Relaxed structures from a DFT study of these cases:
- an O vacancy near the interface of amorphous HfO2 on amorphous InGaZnO4
- an O vacancy with added H near the interface of amorphous HfO2 on amorphous InGaZnO4

They can include metastable forms and reference structures, such as a clean host or a free molecule. Learned potentials proposed many of the starting structures, and made any amorphous part.

A periodic cell (Ga20HHf40In20O159Zn20, charge +3), relaxed in r2SCAN:
260
Lattice="11 0 0 0 11 0 0 0 26.3517" pbc="T T T"
O 7.868 1.042 0.031
O 6.063 8.405 0.113
In 1.726 9.323 0.256
O 5.186 0.087 0.454
O 4.41 5.7 0.451
Ga 0.89 4.353 0.72
O 3.449 8.277 0.674
In 9.506 2.187 0.873
O 10.39 5.611 0.902
Zn 5.241 2.027 0.985
O 0.216 7.98 1.14
O 7.638 9.794 1.538
Zn 6.99 7.535 1.617
O 7.195 5.462 1.696
In 4.847 9.589 1.832
In 1.902 1.067 1.914
In 9.708 9.585 1.873
O 0.758 10.316 1.867
O 0.796 2.874 1.998
O 1.852 5.389 2.003
Zn 7.272 0.612 2.072
O 3.682 2.186 2.203
Ga 9.008 5.539 2.246
In 3.644 6.616 2.192
O 6.639 2.451 2.328
O 8.797 7.484 2.326
Ga 0.667 6.799 2.503
O 9.259 0.891 2.636
O 9.242 3.69 2.627
Zn 6.161 4.231 2.836
O 5.353 7.769 2.792
O 3.22 10.479 2.844
Zn 2.96 3.799 2.918
O 2.009 7.848 3.165
O 5.862 10.889 3.412
O 4.521 4.925 3.495
Ga 1.641 9.645 3.583
Zn 4.253 0.98 3.715
O 10.464 5.96 3.664
Zn 8.161 2.486 3.814
In 0.118 3.878 3.775
O 10.337 9.326 3.95
O 1.241 0.656 4.092
O 7.644 6.02 4.543
In 9.116 7.64 4.529
In 10.208 0.42 4.579
O 2.002 4.01 4.621
In 5.782 7.17 4.74
Ga 6.846 10.393 4.856
O 6.813 3.257 5.04
O 3.689 6.829 5.046
O 7.269 8.658 5.028
O 8.192 0.683 5.229
O 10.185 2.68 5.173
O 3.762 1.794 5.404
O 2.103 9.492 5.456
In 3.646 4.803 5.59
Ga 7.263 4.815 5.87
Zn 5.478 2.171 6.041
In 2.044 0.67 6.069
Ga 3.025 8.072 6.167
O 6.004 0.126 6.352
O 5.623 5.546 6.386
O 9.921 7.59 6.492
O 10.997 10.816 6.501
Zn 0.392 8.879 6.73
O 4.765 8.526 6.785
Ga 10.632 3.132 6.895
Ga 7.788 1.031 7.063
O 0.103 4.834 7.404
O 8.363 4.939 7.353
O 1.827 7.553 7.451
Ga 4.898 10.207 7.503
O 1.014 2.009 7.574
Ga 9.774 6.151 7.573
O 6.492 2.28 7.714
O 3.199 4.471 7.681
Zn 5.644 7.014 7.691
O 9.231 2.224 7.764
O 3.189 10.874 7.759
Zn 1.719 5.754 8.095
O 8.523 10.689 8.093
In 10.463 0.495 8.441
Zn 2.274 2.807 8.71
O 7.286 7.276 8.674
In 7.806 3.545 8.871
O 0.621 9.643 8.859
O 5.808 10.439 9.075
In 7.622 9.222 9.163
Ga 4.316 4.638 9.289
O 4.609 6.519 9.262
O 10.356 6.702 9.324
Ga 2.394 10.129 9.262
Zn 5.576 1.458 9.42
O 4.022 2.77 9.54
Ga 10.944 8.371 10.017
O 3.66 9.004 9.997
O 6.165 4.54 10.073
O 2.448 5.612 10.077
O 7.227 2.103 10.294
O 9.259 4.024 10.316
O 2.043 0.464 10.431
O 10.089 0.981 10.485
In 6.406 6.632 10.55
Ga 3.243 7.27 10.541
O 9.303 9.046 10.52
O 1.445 3.057 10.63
Ga 9.7 5.73 10.77
O 1.395 7.98 11.129
O 6.558 8.797 11.06
Ga 4.992 9.921 11.051
O 5.033 0.754 11.239
In 8.197 0.767 11.443
In 3.298 1.87 11.458
In 10.544 2.86 11.452
Ga 1.87 4.624 11.549
Zn 0.628 0.17 11.647
O 8.263 6.423 11.648
Zn 6.675 3.372 11.799
O 0.06 5.201 11.923
O 4.601 6.813 11.911
O 3.575 3.991 12.048
In 8.432 8.501 12.367
O 10.972 9.715 12.652
O 4.344 9.496 12.754
Ga 4.494 5.282 12.915
O 7.498 2.059 12.993
Ga 1.063 8.252 12.99
O 8.059 10.489 13
O 10.72 1.52 13.052
O 2.57 0.983 13.232
O 6.213 4.633 13.254
O 2.029 6.57 13.369
O 1.283 3.723 13.509
Zn 5.523 8.243 13.484
O 10.414 7.364 13.664
Zn 7.773 5.86 13.94
O 7.268 7.69 13.851
Zn 9.987 10.751 13.902
Hf 0.402 5.4 14.071
Zn 3.339 10.341 14.093
Hf 1.333 1.938 14.467
H 10.167 7.723 14.533
O 9.506 5.007 14.574
O 1.87 8.803 14.636
Hf 7.186 0.958 14.659
O 4.113 5.444 14.745
O 5.476 2.242 15.142
Hf 2.948 7.128 15.248
O 4.676 8.151 15.29
O 0.47 0.198 15.415
O 8.743 10.837 15.409
Hf 5.56 4.214 15.461
O 5.843 10.772 15.701
O 8.234 2.307 15.772
O 7.235 5.184 15.837
O 1.352 5.824 15.832
O 2.713 2.559 15.856
O 10.952 2.687 15.93
O 3.11 10.743 15.977
Hf 9.042 4.052 16.307
Hf 9.855 1.042 16.552
Hf 4.375 1.215 16.57
Hf 1.29 9.745 16.673
Hf 5.811 8.972 16.776
O 7.511 8.031 16.907
O 10.693 8.092 17.021
O 2.412 7.888 17.104
O 5.217 4.231 17.367
Hf 1.64 3.318 17.482
O 10.79 4.534 17.459
Hf 0.778 6.53 17.749
O 10.455 10.546 17.804
O 5.065 7.37 17.902
O 5.747 1.44 18.023
O 8.262 4.585 18.051
O 9.302 2.044 18.231
Hf 6.72 6.051 18.179
Hf 9.001 8.717 18.154
O 3.334 2.209 18.263
O 2.173 10.288 18.319
O 5.054 9.901 18.479
O 7.952 10.411 18.544
O 2.093 5.045 18.585
O 0.871 2.087 18.756
Hf 3.539 8.486 19.033
Hf 5.109 3.174 19.175
O 8.094 7.136 19.193
Hf 9.881 3.844 19.326
O 10.602 6.004 19.397
O 1.618 7.619 19.537
Hf 9.619 0.494 19.612
Hf 2.483 0.819 19.722
O 5.818 5.216 19.719
Hf 6.267 0.251 19.751
O 9.989 8.755 19.958
O 6.764 2.432 20.132
O 4.479 1.247 20.361
Hf 1.434 5.678 20.52
O 0.429 0.135 20.588
O 8.654 4.752 20.582
O 4.223 7.556 20.644
O 2.938 9.882 20.579
O 9.635 2.239 20.738
O 4.057 3.824 20.799
O 0.432 4.005 20.805
O 8.104 0.158 20.904
Hf 9.262 6.686 20.954
Hf 0.703 9.103 21.09
O 2.205 1.947 21.416
O 5.955 9.922 21.418
Hf 4.691 5.688 21.634
Hf 7.507 3.473 21.695
O 0.21 6.977 21.761
O 7.88 7.834 21.839
Hf 0.318 2.198 21.914
O 2.584 5.937 22.083
Hf 4.082 2.312 22.34
O 6.543 5.166 22.286
Hf 4.146 9.202 22.268
Hf 7.852 9.773 22.391
O 10.112 9.514 22.535
O 2.062 8.681 22.586
O 4.004 0.192 22.829
O 6.127 2.378 22.836
O 8.998 5.715 22.885
O 5.09 7.372 23.072
O 4.173 4.267 23.227
O 8.67 2.918 23.253
O 0.594 0.791 23.456
O 0.379 3.374 23.533
Hf 1.531 6.984 23.535
Hf 7.259 6.717 23.561
O 8.521 0.089 23.976
O 7.252 8.747 24.111
O 3.239 2.086 24.284
Hf 9.686 4.415 24.356
Hf 10.382 10.403 24.384
O 6.116 0.282 24.542
O 3.95 9.243 24.495
Hf 7.257 2.006 24.587
O 0.096 6.006 24.632
O 2.961 6.339 24.745
Hf 4.115 0.223 24.868
O 5.894 5.832 24.877
O 0.619 8.608 24.895
Hf 1.195 2.048 25.018
Hf 4.021 4.349 25.201
O 8.476 6.323 25.291
Hf 4.598 7.42 25.331
O 8.245 3.589 25.632
O 5.569 3.022 25.685
Hf 7.27 10.022 25.791
O 10.776 0.791 25.912
O 10.751 3.347 25.936
Hf 10.148 7.263 25.897
O 9.297 9.239 25.904
O 2.27 3.682 26.008
O 2.377 0.382 26.118
Zn 6.932 4.906 26.23

A periodic cell (Ga20HHf40In20O159Zn20, charge +3), relaxed in HSE06:
260
Lattice="11 0 0 0 11 0 0 0 26.3517" pbc="T T T"
O 8.041 1.095 0.042
O 6.149 8.466 0.13
In 1.752 9.334 0.343
O 5.211 0.164 0.547
O 4.412 5.834 0.477
Ga 0.849 4.329 0.735
O 3.504 8.352 0.718
O 10.365 5.589 0.816
In 9.679 2.082 1.001
Zn 5.203 2.091 1.091
O 0.213 7.957 1.135
O 7.739 9.854 1.501
O 7.214 5.439 1.601
Zn 6.964 7.471 1.616
In 9.729 9.503 1.911
In 4.872 9.643 1.889
O 0.743 10.308 1.912
In 1.9 1.056 1.994
O 0.721 2.832 1.996
O 1.835 5.391 1.978
Zn 7.29 0.654 2.055
Ga 9.013 5.522 2.193
In 3.628 6.666 2.24
O 3.627 2.196 2.289
O 8.772 7.463 2.322
O 6.609 2.465 2.436
Ga 0.667 6.791 2.51
O 9.234 3.697 2.635
O 9.238 0.917 2.738
Zn 6.178 4.296 2.845
O 5.361 7.8 2.79
Zn 2.966 3.844 2.948
O 3.204 10.478 2.891
O 1.993 7.869 3.13
O 5.871 10.893 3.429
O 4.509 4.991 3.489
O 10.449 5.95 3.621
Ga 1.618 9.653 3.623
Zn 4.246 0.97 3.774
In 0.081 3.873 3.808
Zn 8.127 2.518 3.885
O 10.283 9.303 3.97
O 1.17 0.669 4.121
O 7.578 6.016 4.504
In 9.05 7.618 4.521
In 10.14 0.397 4.626
O 1.968 4.086 4.6
In 5.736 7.224 4.755
Ga 6.807 10.412 4.913
O 3.632 6.931 5.017
O 7.226 8.672 5.028
O 6.758 3.281 5.121
O 10.127 2.722 5.207
O 8.137 0.688 5.304
O 3.69 1.759 5.434
O 2.007 9.512 5.468
In 3.572 4.93 5.59
Ga 7.184 4.871 5.883
In 1.946 0.709 6.098
Zn 5.379 2.216 6.089
Ga 2.942 8.116 6.197
O 5.567 5.672 6.343
O 5.928 0.136 6.39
O 9.839 7.57 6.458
O 10.895 10.821 6.525
Zn 0.285 8.881 6.745
O 4.662 8.593 6.804
Ga 10.508 3.167 6.949
Ga 7.66 1.047 7.125
O 8.221 5.001 7.397
O 1.717 7.572 7.437
O 10.961 4.868 7.469
Ga 4.781 10.261 7.542
O 0.877 2.024 7.594
O 3.162 4.619 7.605
Ga 9.645 6.189 7.603
Zn 5.499 7.07 7.722
O 6.354 2.285 7.777
O 9.083 2.27 7.783
O 3.052 10.881 7.75
Zn 1.619 5.747 8.09
O 8.369 10.717 8.188
In 10.302 0.532 8.444
O 7.095 7.399 8.743
In 7.61 3.587 8.898
O 0.448 9.72 8.896
Zn 2.002 2.477 9.031
O 5.637 10.52 9.14
Ga 4.107 4.682 9.261
O 4.404 6.593 9.264
O 10.058 6.846 9.337
In 7.445 9.306 9.338
Ga 2.228 10.177 9.265
Zn 5.43 1.544 9.502
O 3.829 2.829 9.565
O 5.956 4.592 10.007
O 3.489 9.072 9.987
O 2.288 5.63 10.106
Ga 10.728 8.478 10.066
O 1.983 0.67 10.288
O 7.121 2.119 10.378
O 8.957 4.15 10.363
O 10.009 1.148 10.46
In 6.157 6.693 10.53
Ga 3.031 7.328 10.515
O 9.112 9.13 10.67
O 1.238 3.134 10.763
Ga 9.38 5.877 10.758
O 1.239 8.069 11.046
Ga 4.788 10.032 11.048
O 6.295 8.843 11.166
O 4.887 0.861 11.324
In 8.231 0.838 11.511
In 10.314 3.073 11.5
Zn 0.613 0.51 11.643
In 3.211 2.008 11.551
Ga 1.659 4.744 11.65
O 7.936 6.513 11.695
Zn 6.56 3.337 11.843
O 10.782 5.302 11.797
O 4.401 6.835 11.928
O 3.353 4.04 12.114
In 8.334 8.505 12.595
O 0.066 9.988 12.588
O 4 9.621 12.692
Ga 4.315 5.302 12.94
Ga 0.846 8.364 12.905
O 10.513 1.687 13.04
O 7.912 10.512 12.989
O 7.492 2.115 13.091
O 2.265 1.218 13.234
O 5.973 4.562 13.24
O 1.78 6.628 13.211
Zn 5.225 8.302 13.249
O 10.161 7.551 13.294
O 0.93 4.008 13.474
Zn 7.327 5.917 13.693
Hf 10.897 5.739 13.895
Zn 10.088 10.833 13.932
O 6.927 7.77 14.01
Zn 3.006 10.517 14.007
O 9.014 5.091 14.276
Hf 1.093 2.284 14.496
Hf 7.136 0.819 14.609
O 1.643 8.859 14.626
O 3.784 5.338 14.72
Hf 2.667 7.103 15.066
O 4.458 7.946 15.064
O 5.306 1.92 15.302
O 8.788 10.801 15.347
O 0.447 0.488 15.501
O 5.972 10.416 15.521
Hf 4.883 3.862 15.605
O 0.893 6.064 15.64
O 10.374 2.907 15.68
O 2.478 2.985 15.808
Hf 8.499 3.965 15.852
O 3.004 10.794 15.905
O 7.924 2.064 16.003
O 6.617 4.817 16.029
Hf 5.909 8.508 16.326
Hf 9.735 1.097 16.562
H 0.018 3.78 16.682
Hf 1.275 9.829 16.672
Hf 4.686 0.479 16.807
O 7.738 7.886 16.839
O 2.442 7.757 17.039
O 10.804 8.168 17.156
O 4.443 3.854 17.48
O 0.449 4.225 17.469
O 8.86 4.902 17.471
Hf 0.815 6.474 17.635
O 10.547 10.598 17.747
Hf 2.391 3.348 17.772
O 5.337 7.158 17.774
O 4.917 9.646 17.767
Hf 7.103 6.01 17.987
Hf 9.095 8.741 18.133
O 6.066 1.21 18.168
O 3.584 1.656 18.215
O 9.55 1.989 18.349
O 2.27 10.134 18.338
O 2.333 5.278 18.556
O 8.117 10.441 18.638
Hf 3.612 8.271 18.829
O 1.273 2.178 18.964
O 6.397 4.668 19.143
Hf 5.396 2.945 19.188
O 8.327 7.109 19.209
Hf 10.423 3.645 19.288
O 10.82 5.904 19.331
O 1.61 7.777 19.524
Hf 9.931 0.365 19.671
Hf 2.744 0.625 19.778
O 10.051 9.039 19.941
Hf 6.678 0.304 19.959
O 7.073 2.306 20.288
O 8.911 4.517 20.307
O 3.881 6.773 20.259
Hf 1.751 5.885 20.446
O 3.588 9.68 20.404
O 4.769 1.19 20.462
O 0.8 0.005 20.594
O 10.101 2.125 20.739
O 4.401 3.764 20.783
O 0.786 4.08 20.819
Hf 9.418 6.414 20.858
O 8.439 0.139 21.047
Hf 0.739 9.013 21.067
O 6.251 9.838 21.43
O 2.517 1.852 21.468
Hf 7.763 3.568 21.724
O 0.278 6.978 21.707
Hf 4.615 5.609 21.805
Hf 0.665 2.288 21.943
O 8.207 7.694 21.873
O 6.596 5.213 22.085
O 2.559 5.791 22.26
Hf 4.365 9.292 22.298
Hf 4.324 2.273 22.386
Hf 8.134 9.632 22.392
O 2.264 8.666 22.458
O 10.289 9.455 22.603
O 8.982 5.358 22.694
O 5.176 7.402 22.815
O 4.263 0.199 22.892
O 6.371 2.449 22.911
O 8.987 2.759 23.154
O 4.25 4.196 23.3
O 0.738 0.801 23.49
Hf 7.313 6.67 23.471
Hf 1.624 7.035 23.528
O 0.6 3.393 23.602
O 8.655 0.015 24.006
O 7.3 8.712 24.058
O 3.349 2.023 24.346
Hf 9.803 4.363 24.309
Hf 10.562 10.395 24.412
Hf 7.592 1.876 24.468
O 0.163 6.026 24.542
O 4.077 9.256 24.512
O 6.239 0.326 24.654
O 5.915 5.937 24.838
O 3.04 6.425 24.754
O 0.753 8.632 24.923
Hf 4.231 0.227 24.977
Hf 1.309 2.02 25.063
O 8.605 6.339 25.067
O 8.184 3.65 25.34
Hf 3.983 4.432 25.275
Hf 4.661 7.482 25.434
Hf 10.21 7.246 25.83
Hf 7.412 10.004 25.78
O 10.73 3.276 25.941
O 9.387 9.197 25.854
O 10.91 0.733 25.953
O 5.455 3.259 25.953
O 2.267 3.7 26.051
O 2.462 0.353 26.192
Zn 6.84 4.761 26.175

A periodic cell (Ga20HHf40In20O159Zn20, charge +1), relaxed in HSE06:
260
Lattice="11 0 0 0 11 0 0 0 26.3517" pbc="T T T"
O 7.892 1.057 0.037
O 6.079 8.406 0.108
In 1.731 9.306 0.269
O 4.4 5.715 0.44
O 5.186 0.08 0.464
Ga 0.882 4.329 0.719
O 3.456 8.276 0.664
In 9.542 2.149 0.894
O 10.396 5.598 0.885
Zn 5.243 2.02 1.007
O 0.202 7.97 1.129
O 7.672 9.794 1.508
Zn 6.98 7.487 1.607
O 7.198 5.418 1.697
In 4.849 9.571 1.822
In 1.889 1.04 1.924
In 9.709 9.549 1.873
O 0.748 10.297 1.856
O 0.784 2.848 1.993
O 1.858 5.376 1.968
Zn 7.285 0.6 2.071
O 3.657 2.148 2.199
Ga 9.013 5.509 2.23
In 3.649 6.603 2.206
O 8.79 7.451 2.308
O 6.627 2.424 2.365
Ga 0.661 6.764 2.47
O 9.267 0.872 2.645
O 9.246 3.662 2.631
O 5.359 7.755 2.781
O 3.207 10.443 2.819
Zn 2.96 3.774 2.906
Zn 6.197 4.216 2.928
O 1.991 7.834 3.108
O 5.859 10.851 3.391
O 4.502 4.9 3.468
O 10.467 5.925 3.631
Ga 1.632 9.62 3.571
Zn 4.237 0.929 3.712
In 0.11 3.847 3.79
Zn 8.159 2.468 3.854
O 10.301 9.299 3.926
O 1.221 0.616 4.093
O 7.652 6.005 4.549
In 9.105 7.609 4.514
In 10.19 0.379 4.587
O 1.996 4.022 4.584
In 5.788 7.202 4.756
O 3.68 6.859 4.945
Ga 6.837 10.392 4.85
O 6.773 3.295 5.035
O 7.279 8.662 4.978
O 8.169 0.688 5.226
O 10.201 2.644 5.186
O 3.741 1.698 5.398
O 2.054 9.449 5.423
In 3.619 4.865 5.553
Ga 7.244 4.834 5.908
In 2.012 0.625 6.085
Zn 5.427 2.174 6.066
Ga 2.992 8.04 6.123
O 5.976 0.097 6.333
O 5.619 5.63 6.315
O 9.905 7.513 6.455
O 10.945 10.753 6.485
O 4.734 8.493 6.725
Zn 0.374 8.806 6.744
Ga 10.626 3.053 6.935
Ga 7.732 1.001 7.079
O 0.064 4.767 7.405
O 8.313 4.913 7.414
O 1.803 7.445 7.367
Ga 4.865 10.164 7.471
O 0.987 1.922 7.591
O 3.28 4.544 7.574
Ga 9.762 6.094 7.562
O 6.464 2.261 7.707
Zn 5.492 6.973 7.74
O 3.126 10.727 7.703
O 9.18 2.188 7.765
Zn 1.721 5.636 8.092
O 8.43 10.62 8.074
In 10.376 0.39 8.421
O 7.123 7.317 8.684
O 0.593 9.556 8.815
In 7.782 3.479 8.938
Zn 2.023 2.26 9.144
O 5.72 10.424 9.055
In 7.53 9.21 9.246
Ga 4.18 4.545 9.268
O 4.478 6.445 9.302
O 10.263 6.668 9.303
Ga 2.365 10.013 9.257
Zn 5.486 1.409 9.442
O 3.918 2.693 9.529
O 6.08 4.495 10.005
Ga 10.88 8.339 10.017
O 3.611 8.916 10.03
O 2.331 5.445 10.104
O 2.157 0.485 10.282
O 7.135 2.009 10.307
O 10.071 0.945 10.373
In 6.305 6.6 10.549
O 9.276 9.078 10.541
O 8.982 3.986 10.628
Ga 3.13 7.153 10.575
Ga 9.587 5.714 10.754
O 1.333 2.755 10.933
O 1.346 7.935 11.067
O 6.476 8.809 11.112
Ga 4.898 9.869 11.102
O 5.025 0.694 11.314
In 8.307 0.727 11.339
Zn 0.623 0.706 11.527
O 8.167 6.542 11.488
In 3.373 1.874 11.56
Ga 1.664 4.416 11.598
Zn 6.676 3.395 11.728
O 10.948 5.225 11.918
O 4.546 6.757 11.923
O 3.466 3.963 12.038
In 8.498 8.443 12.412
In 9.729 3.31 12.531
O 0.337 10.051 12.575
O 4.218 9.444 12.787
O 7.89 2.209 12.915
Ga 4.395 5.219 12.909
Ga 1.035 8.403 12.93
O 8.138 10.557 12.981
O 10.744 1.66 13.209
O 6.017 4.402 13.23
O 2.65 1.112 13.352
O 2.015 6.757 13.386
O 10.359 7.56 13.383
Zn 5.498 8.25 13.466
O 1.271 4.01 13.604
O 7.263 7.841 13.9
Zn 10.177 10.776 13.862
Hf 0.217 5.801 14.023
Zn 3.259 10.393 14.111
O 9.607 4.545 14.209
Hf 1.392 2.197 14.443
Hf 7.378 0.996 14.616
O 1.854 8.896 14.733
O 4.151 5.504 14.763
O 5.659 2.291 15.117
Zn 8.236 6.994 15.249
Hf 2.954 7.182 15.219
Hf 5.699 4.296 15.333
O 4.71 8.207 15.326
O 8.919 10.917 15.369
O 0.637 0.322 15.519
O 8.403 2.383 15.741
O 6.044 10.845 15.695
O 7.323 5.307 15.842
O 1.317 5.983 15.795
H 9.717 6.302 15.788
O 2.824 2.652 15.875
O 0.095 2.76 16.014
O 3.31 10.764 16.042
Hf 9.191 4.193 16.207
Hf 4.49 1.301 16.517
Hf 9.985 1.117 16.564
O 7.672 8.223 16.737
Hf 5.858 9.05 16.74
Hf 1.364 9.792 16.666
O 10.829 8.232 17.139
O 2.515 7.88 17.151
O 5.385 4.219 17.339
Hf 1.718 3.342 17.498
O 10.884 4.561 17.491
Hf 0.824 6.57 17.716
O 5.249 7.379 17.888
O 10.464 10.605 17.851
O 5.793 1.426 18.042
O 8.354 4.567 17.997
Hf 6.719 5.948 18.199
Hf 9.082 8.773 18.174
O 9.367 2.045 18.268
O 3.41 2.238 18.263
O 2.245 10.285 18.346
O 5.12 9.878 18.498
O 2.151 5.104 18.59
O 7.98 10.413 18.601
O 0.966 2.082 18.762
Hf 3.595 8.496 19.023
O 8.136 7.151 19.096
Hf 5.16 3.158 19.159
Hf 9.902 3.858 19.29
O 10.639 6.036 19.391
Hf 9.643 0.518 19.631
O 1.648 7.667 19.574
Hf 2.53 0.831 19.701
O 5.85 5.17 19.744
Hf 6.305 0.241 19.767
O 10.004 8.758 20
O 6.802 2.428 20.149
O 4.516 1.24 20.367
O 8.659 4.771 20.539
Hf 1.444 5.704 20.498
O 0.463 0.135 20.595
O 4.251 7.526 20.63
O 2.985 9.868 20.589
O 9.671 2.266 20.751
O 4.109 3.803 20.806
O 0.467 4.018 20.784
O 8.127 0.175 20.94
Hf 9.28 6.703 20.907
Hf 0.772 9.096 21.057
O 2.246 1.94 21.421
O 5.989 9.907 21.424
Hf 4.695 5.668 21.648
Hf 7.547 3.489 21.692
O 0.222 6.992 21.759
O 7.897 7.818 21.828
Hf 0.361 2.219 21.901
O 2.59 5.931 22.076
Hf 4.116 2.3 22.338
O 6.552 5.163 22.292
Hf 4.186 9.197 22.262
Hf 7.905 9.761 22.389
O 2.084 8.683 22.588
O 10.108 9.517 22.555
O 4.041 0.186 22.837
O 6.162 2.395 22.847
O 9.004 5.683 22.854
O 5.106 7.361 23.069
O 8.7 2.906 23.246
O 4.177 4.256 23.233
O 0.597 0.8 23.454
O 0.4 3.373 23.534
Hf 7.274 6.707 23.549
Hf 1.544 6.984 23.518
O 8.526 0.086 23.996
O 7.269 8.745 24.101
O 3.254 2.071 24.291
Hf 9.69 4.422 24.346
Hf 10.401 10.399 24.38
O 3.982 9.236 24.485
O 6.125 0.301 24.569
Hf 7.293 2.003 24.577
O 0.112 6.009 24.616
O 2.975 6.338 24.728
Hf 4.126 0.211 24.876
O 5.912 5.844 24.885
O 0.64 8.609 24.9
Hf 1.202 2.042 25.011
Hf 4.008 4.358 25.201
O 8.508 6.32 25.252
Hf 4.612 7.417 25.332
O 8.235 3.603 25.591
O 5.566 3.06 25.727
Hf 7.292 10.022 25.781
O 10.794 0.786 25.912
O 10.74 3.328 25.935
Hf 10.159 7.26 25.877
O 9.314 9.228 25.88
O 2.262 3.676 25.997
O 2.379 0.355 26.114
Zn 6.87 4.83 26.247
